Relaxed structures: P3121 BeF2(10-10) on P63mc GaN(10-10)

2 cells of BeF2(10-10) on 3 of GaN(10-10), with [0001] along [0001]; the film is strained by +3.5% and +1.8% in the plane and −1.3% along its normal. The learned potential PET-MAD placed the film on the substrate, for up to three pairs of terminations. DFT then relaxed up to 6 Å on each side of the interface, with the rest of the substrate held and the rest of the film rigid, and the same atoms of each slab alone.

The interface (30 Be, 60 F, 42 Ga and 42 N atoms), relaxed in r2SCAN+rVV10:
174
Lattice="0 5.1828 0 -9.5471 0 0 0 0 51.2" pbc="T T F"
N -6.364 3.224 6.814
N -3.182 3.224 6.814
N 0.001 3.224 6.814
Ga -6.366 5.015 7.078
Ga -3.183 5.015 7.078
Ga -0.001 5.015 7.078
Ga -7.954 2.605 7.619
Ga -4.772 2.605 7.619
Ga -1.59 2.605 7.619
N -7.957 0.658 7.693
N -4.774 0.658 7.693
N -1.592 0.658 7.693
N -7.955 3.223 9.539
N -4.773 3.223 9.539
N -1.59 3.223 9.539
Ga -7.957 5.163 9.593
Ga -4.774 5.163 9.593
Ga -1.592 5.163 9.593
Ga -9.546 2.606 10.447
Ga -6.364 2.606 10.447
Ga -3.181 2.606 10.447
N -6.367 0.646 10.457
N -3.184 0.646 10.457
N -0.002 0.646 10.457
Ga -6.365 0 12.296
Ga -3.182 0 12.296
Ga 0 0 12.296
N -6.365 3.23 12.296
N -3.182 3.23 12.296
N 0 3.23 12.296
N -7.956 0.639 13.214
N -4.774 0.639 13.214
N -1.591 0.639 13.214
Ga -7.956 2.591 13.214
Ga -4.774 2.591 13.214
Ga -1.591 2.591 13.214
Ga -7.956 0 15.052
Ga -4.774 0 15.052
Ga -1.591 0 15.052
N -7.956 3.23 15.052
N -4.774 3.23 15.052
N -1.591 3.23 15.052
N -6.365 0.639 15.97
N -3.182 0.639 15.97
N 0 0.639 15.97
Ga -6.365 2.591 15.97
Ga -3.182 2.591 15.97
Ga 0 2.591 15.97
Ga -6.365 0 17.808
Ga -3.182 0 17.808
Ga 0 0 17.808
N -6.365 3.23 17.808
N -3.182 3.23 17.808
N 0 3.23 17.808
N -7.956 0.639 18.726
N -4.774 0.639 18.726
N -1.591 0.639 18.726
Ga -7.956 2.591 18.726
Ga -4.774 2.591 18.726
Ga -1.591 2.591 18.726
N -1.572 3.238 20.545
Ga -7.975 0.009 20.579
Ga -4.783 0.014 20.571
Ga -1.563 0.008 20.575
N -7.963 3.236 20.562
N -4.789 3.238 20.561
N -3.157 0.645 21.428
Ga -3.179 2.584 21.402
N -6.394 0.635 21.461
Ga -9.542 2.589 21.455
Ga -6.378 2.579 21.47
N -9.542 0.637 21.578
N -3.161 3.257 23.234
Ga -6.352 0.002 23.345
Ga -3.211 0.012 23.297
N -6.395 3.237 23.333
N -0.009 3.244 23.32
Ga -9.525 0.015 23.502
Ga -4.761 2.474 24.023
Ga -1.618 2.491 23.968
N -4.769 0.647 24.053
Ga -7.966 2.506 24.134
N -1.658 0.658 24.317
N -7.882 0.629 24.395
F -4.208 2.968 25.746
F -8.557 3.031 25.862
Be -7.268 0.447 26.048
Be -2.033 0.357 25.984
F -6.11 4.561 26.18
F -1.137 4.29 26.337
Be -4.668 4.137 26.648
F -3.468 5.141 26.572
F -1.663 1.644 26.826
F -6.59 1.716 26.769
Be -9.276 3.921 26.901
F -8.399 5.172 27.032
F -4.946 3.343 27.982
Be -5.921 2.122 28.138
F 0.001 3.044 28.138
Be -1.148 1.991 28.261
F -5.178 0.849 28.645
F -0.631 0.647 28.799
F -6.956 2.562 29.222
F -2.206 2.598 29.214
F -8.073 4.771 29.826
F -3.256 4.808 29.82
Be -4.681 0.223 29.981
Be -9.489 0.145 30.088
Be -7.068 3.687 30.304
Be -2.295 3.699 30.327
F -5.674 4.334 30.51
F -0.879 4.243 30.66
F -9.393 1.386 30.997
F -4.62 1.386 30.997
F -7.603 3.113 31.65
F -2.83 3.113 31.65
Be -8.498 1.939 32.13
Be -3.725 1.939 32.13
F -7.596 0.766 32.602
F -2.822 0.766 32.602
F -9.398 2.49 33.262
F -4.624 2.49 33.262
F -5.644 4.782 33.736
F -0.87 4.782 33.736
Be -7.062 0.198 33.936
Be -2.289 0.198 33.936
Be -9.449 3.68 34.262
Be -4.675 3.68 34.262
F -8.028 4.276 34.461
F -3.255 4.276 34.461
F -7.006 1.386 34.941
F -2.233 1.386 34.941
F -5.216 3.113 35.594
F -0.443 3.113 35.594
Be -6.111 1.939 36.074
Be -1.338 1.939 36.074
F -5.209 0.766 36.546
F -0.436 0.766 36.546
F -7.011 2.49 37.206
F -2.237 2.49 37.206
F -8.031 4.782 37.68
F -3.257 4.782 37.68
Be -9.449 0.198 37.88
Be -4.676 0.198 37.88
Be -7.062 3.68 38.206
Be -2.289 3.68 38.206
F -5.641 4.276 38.404
F -0.868 4.276 38.404
F -9.393 1.386 38.885
F -4.62 1.386 38.885
F -7.608 3.112 39.541
F -2.835 3.112 39.541
Be -8.489 1.927 40.017
Be -3.715 1.927 40.017
F -7.575 0.771 40.5
F -2.801 0.771 40.5
F -9.378 2.436 41.179
F -4.605 2.436 41.179
F -5.667 4.698 41.572
F -0.893 4.698 41.572
Be -7.065 0.138 41.814
Be -2.292 0.138 41.814
Be -9.457 3.658 42.158
Be -4.683 3.658 42.158
F -8.053 4.257 42.324
F -3.279 4.257 42.324
F -6.902 1.284 42.864
F -2.129 1.284 42.864
F -5.224 3.051 43.482
F -0.45 3.051 43.482
Be -5.668 1.623 43.68
Be -0.895 1.623 43.68
F -4.936 0.645 44.377
F -0.163 0.645 44.377

The strained slab of P3121 BeF2(10-10) alone (30 Be and 60 F atoms), relaxed in r2SCAN+rVV10:
90
Lattice="0 5.1828 0 -9.5471 0 0 0 0 33.6" pbc="T T F"
F -9.381 2.467 7.312
F -4.641 2.462 7.308
F -6.291 4.495 7.567
F -1.517 4.486 7.567
Be -5.026 3.619 8.066
Be -0.244 3.619 8.067
Be -7.353 0.142 8.166
Be -2.578 0.135 8.167
F -8.706 4.771 8.262
F -3.931 4.763 8.26
F -2.266 1.35 8.968
F -7.041 1.353 8.973
F -5.435 3.241 9.565
F -0.661 3.238 9.563
Be -6.147 1.996 10.092
Be -1.374 1.994 10.091
F -5.198 0.88 10.584
F -0.426 0.879 10.585
F -7.061 2.469 11.256
F -2.288 2.468 11.254
F -8.113 4.739 11.691
F -3.339 4.739 11.691
Be -9.494 0.231 11.903
Be -4.721 0.232 11.902
Be -7.119 3.674 12.236
Be -2.345 3.674 12.236
F -5.727 4.336 12.397
F -0.953 4.335 12.397
F -9.393 1.382 12.942
F -4.619 1.382 12.942
F -7.603 3.11 13.596
F -2.829 3.11 13.596
Be -8.498 1.935 14.076
Be -3.724 1.935 14.076
F -7.596 0.763 14.548
F -2.822 0.763 14.548
F -9.398 2.486 15.208
F -4.624 2.486 15.208
F -5.644 4.778 15.682
F -0.87 4.778 15.682
Be -7.062 0.195 15.882
Be -2.289 0.195 15.882
Be -9.449 3.676 16.208
Be -4.675 3.676 16.208
F -8.028 4.273 16.406
F -3.255 4.273 16.406
F -7.006 1.382 16.886
F -2.233 1.382 16.886
F -5.216 3.11 17.54
F -0.443 3.11 17.54
Be -6.111 1.935 18.02
Be -1.338 1.935 18.02
F -5.209 0.763 18.492
F -0.436 0.763 18.492
F -7.011 2.486 19.152
F -2.237 2.486 19.152
F -8.031 4.778 19.626
F -3.257 4.778 19.626
Be -9.449 0.195 19.826
Be -4.676 0.195 19.826
Be -7.062 3.676 20.152
Be -2.288 3.676 20.152
F -5.641 4.273 20.35
F -0.868 4.273 20.35
F -9.393 1.382 20.83
F -4.619 1.382 20.83
F -7.608 3.109 21.486
F -2.835 3.109 21.486
Be -8.489 1.923 21.963
Be -3.715 1.923 21.963
F -7.575 0.767 22.445
F -2.801 0.767 22.445
F -9.378 2.433 23.125
F -4.605 2.433 23.125
F -5.667 4.694 23.518
F -0.893 4.694 23.518
Be -7.065 0.134 23.76
Be -2.292 0.134 23.76
Be -9.457 3.655 24.104
Be -4.683 3.655 24.104
F -8.053 4.253 24.269
F -3.279 4.253 24.269
F -6.902 1.281 24.809
F -2.129 1.281 24.809
F -5.223 3.047 25.428
F -0.45 3.047 25.428
Be -5.668 1.619 25.626
Be -0.895 1.619 25.626
F -4.936 0.641 26.323
F -0.163 0.641 26.323

The interface (30 Be, 60 F, 42 Ga and 42 N atoms), relaxed in r2SCAN+rVV10:
174
Lattice="0 5.1828 0 -9.5471 0 0 0 0 51.2" pbc="T T F"
N -6.364 3.224 6.65
N -3.182 3.224 6.65
N 0.001 3.224 6.65
Ga -6.366 5.015 6.914
Ga -3.183 5.015 6.914
Ga -0.001 5.015 6.914
N -7.957 0.658 7.529
N -4.774 0.658 7.529
N -1.592 0.658 7.529
Ga -7.954 2.605 7.455
Ga -4.772 2.605 7.455
Ga -1.59 2.605 7.455
N -7.955 3.223 9.375
N -4.773 3.223 9.375
N -1.59 3.223 9.375
Ga -7.957 5.163 9.429
Ga -4.774 5.163 9.429
Ga -1.592 5.163 9.429
N -6.367 0.646 10.293
N -3.184 0.646 10.293
N -0.002 0.646 10.293
Ga -9.546 2.606 10.283
Ga -6.364 2.606 10.283
Ga -3.181 2.606 10.283
Ga -6.365 0 12.131
Ga -3.182 0 12.131
Ga 0 0 12.131
N -6.365 3.23 12.131
N -3.182 3.23 12.131
N 0 3.23 12.131
N -7.956 0.639 13.05
N -4.774 0.639 13.05
N -1.591 0.639 13.05
Ga -7.956 2.591 13.05
Ga -4.774 2.591 13.05
Ga -1.591 2.591 13.05
Ga -7.956 0 14.887
Ga -4.774 0 14.887
Ga -1.591 0 14.887
N -7.956 3.23 14.887
N -4.774 3.23 14.887
N -1.591 3.23 14.887
N -6.365 0.639 15.806
N -3.182 0.639 15.806
N 0 0.639 15.806
Ga -6.365 2.591 15.806
Ga -3.182 2.591 15.806
Ga 0 2.591 15.806
Ga -6.365 0 17.643
Ga -3.182 0 17.643
Ga 0 0 17.643
N -6.365 3.23 17.643
N -3.182 3.23 17.643
N 0 3.23 17.643
N -7.956 0.639 18.562
N -4.774 0.639 18.562
N -1.591 0.639 18.562
Ga -7.956 2.591 18.562
Ga -4.774 2.591 18.562
Ga -1.591 2.591 18.562
Ga -7.976 0.006 20.408
Ga -4.782 0.01 20.403
Ga -1.577 0.007 20.41
N -7.968 3.236 20.387
N -4.76 3.237 20.389
N -1.572 3.234 20.403
Ga -6.369 2.584 21.249
N -6.392 0.641 21.296
N -3.174 0.641 21.284
Ga -9.535 2.586 21.322
Ga -3.164 2.585 21.283
N -0.003 0.634 21.375
N -6.356 3.257 23.072
Ga -6.379 0.027 23.182
Ga -3.225 0.022 23.153
N -9.518 3.23 23.178
N -3.155 3.251 23.157
Ga -0.021 0.01 23.269
Ga -4.776 2.472 23.776
N -4.795 0.667 23.955
Ga -1.573 2.52 23.996
Ga -7.9 2.554 23.977
N -1.667 0.624 24.118
N -7.968 0.663 24.181
F -7.36 3.629 25.48
F -1.344 3.61 25.561
Be -7.642 0.053 25.739
Be -1.963 5.095 25.661
F -3.353 4.634 26.374
F -6.561 0.985 26.46
F -1.465 0.981 26.641
F -8.635 4.968 26.921
F -4.708 2.624 27.136
Be -6.053 1.943 27.601
F -9.403 2.625 27.563
Be -3.648 3.694 27.601
Be -1.205 1.921 27.824
Be -8.423 3.757 27.911
F -2.348 2.946 28.027
F -7.008 3.122 27.962
F -5.852 1.098 28.887
F -4.161 4.452 28.866
F -1.077 0.979 29.023
F -8.736 4.347 29.288
Be -4.858 0.324 29.796
Be -0.015 0.312 29.906
F -3.821 1.347 30.354
F -8.575 1.408 30.354
F -5.596 4.831 31.013
F -0.823 4.831 31.013
F -6.616 2.539 31.488
F -1.842 2.539 31.488
Be -8.035 1.94 31.688
Be -3.261 1.94 31.688
Be -5.647 3.641 32.013
Be -0.874 3.641 32.013
F -9 3.045 32.212
F -4.227 3.045 32.212
F -7.978 0.752 32.692
F -3.205 0.752 32.692
F -6.189 4.207 33.345
F -1.415 4.207 33.345
Be -7.083 0.199 33.825
Be -2.31 0.199 33.825
F -6.181 1.372 34.297
F -1.408 1.372 34.297
F -7.983 4.831 34.957
F -3.209 4.831 34.957
F -9.003 2.539 35.431
F -4.229 2.539 35.431
Be -5.648 1.94 35.632
Be -0.874 1.94 35.632
Be -8.034 3.641 35.957
Be -3.261 3.641 35.957
F -6.613 3.045 36.156
F -1.84 3.045 36.156
F -5.591 0.752 36.636
F -0.818 0.752 36.636
F -8.575 4.207 37.289
F -3.802 4.207 37.289
Be -9.47 0.199 37.769
Be -4.697 0.199 37.769
F -8.568 1.372 38.241
F -3.795 1.372 38.241
F -5.596 4.831 38.901
F -0.823 4.831 38.901
F -6.616 2.539 39.376
F -1.842 2.539 39.376
Be -8.035 1.931 39.58
Be -3.261 1.931 39.58
Be -5.653 3.645 39.902
Be -0.879 3.645 39.902
F -9.017 3.021 40.118
F -4.243 3.021 40.118
F -7.98 0.75 40.591
F -3.206 0.75 40.591
F -6.176 4.245 41.225
F -1.402 4.245 41.225
Be -7.062 0.224 41.729
Be -2.288 0.224 41.729
F -6.283 1.426 42.252
F -1.509 1.426 42.252
F -7.966 4.789 42.851
F -3.193 4.789 42.851
F -4.889 3.057 43.572
F -0.115 3.057 43.572
Be -8.287 3.556 43.621
Be -3.514 3.556 43.621
Be -5.932 1.861 43.746
Be -1.158 1.861 43.746
F -7.243 2.692 44.205
F -2.469 2.692 44.205
F -5.5 0.748 44.549
F -0.726 0.748 44.549

The strained slab of P3121 BeF2(10-10) alone (30 Be and 60 F atoms), relaxed in r2SCAN+rVV10:
90
Lattice="0 5.1828 0 -9.5471 0 0 0 0 33.6" pbc="T T F"
F -1.194 4.066 7.377
F -5.794 4.06 7.536
Be -1.916 5.07 8.039
Be -6.612 5.054 8.097
F -1.449 1.308 8.244
F -6.225 1.321 8.255
F -7.885 4.718 8.857
F -3.139 4.756 8.886
F -9.032 2.504 9.399
F -4.25 2.505 9.424
Be -5.665 1.926 9.569
Be -0.899 1.92 9.557
Be -8.052 3.575 9.908
Be -3.278 3.59 9.914
F -1.867 2.98 10.137
F -6.65 2.959 10.168
F -5.588 0.692 10.547
F -0.825 0.709 10.556
F -8.577 4.212 11.217
F -3.79 4.206 11.239
Be -9.479 0.191 11.708
Be -4.7 0.186 11.71
F -8.589 1.369 12.193
F -3.818 1.37 12.194
F -5.599 4.83 12.849
F -0.826 4.83 12.849
F -6.619 2.538 13.323
F -1.845 2.538 13.323
Be -8.037 1.939 13.523
Be -3.264 1.939 13.523
Be -5.65 3.64 13.849
Be -0.877 3.64 13.849
F -9.003 3.044 14.047
F -4.23 3.044 14.047
F -7.981 0.751 14.527
F -3.208 0.751 14.527
F -6.191 4.207 15.181
F -1.418 4.207 15.181
Be -7.086 0.199 15.661
Be -2.313 0.199 15.661
F -6.184 1.371 16.133
F -1.411 1.371 16.133
F -7.986 4.83 16.793
F -3.212 4.83 16.793
F -9.006 2.538 17.267
F -4.232 2.538 17.267
Be -5.651 1.939 17.467
Be -0.877 1.939 17.467
Be -8.037 3.64 17.793
Be -3.264 3.64 17.793
F -6.616 3.044 17.991
F -1.843 3.044 17.991
F -5.594 0.751 18.471
F -0.821 0.751 18.471
F -8.578 4.207 19.125
F -3.805 4.207 19.125
Be -9.473 0.199 19.605
Be -4.7 0.199 19.605
F -8.571 1.371 20.077
F -3.797 1.371 20.077
F -5.599 4.83 20.737
F -0.826 4.83 20.737
F -6.619 2.538 21.211
F -1.845 2.538 21.211
Be -8.038 1.931 21.416
Be -3.264 1.931 21.416
Be -5.656 3.645 21.738
Be -0.882 3.645 21.738
F -9.02 3.02 21.954
F -4.246 3.02 21.954
F -7.983 0.749 22.427
F -3.209 0.749 22.427
F -6.179 4.244 23.061
F -1.405 4.244 23.061
Be -7.065 0.223 23.564
Be -2.291 0.223 23.564
F -6.286 1.426 24.087
F -1.512 1.426 24.087
F -7.969 4.788 24.687
F -3.196 4.788 24.687
F -4.892 3.056 25.407
F -0.118 3.056 25.407
Be -8.29 3.555 25.457
Be -3.517 3.555 25.457
Be -5.935 1.86 25.582
Be -1.161 1.86 25.582
F -7.246 2.691 26.04
F -2.472 2.691 26.04
F -5.503 0.748 26.385
F -0.729 0.748 26.385
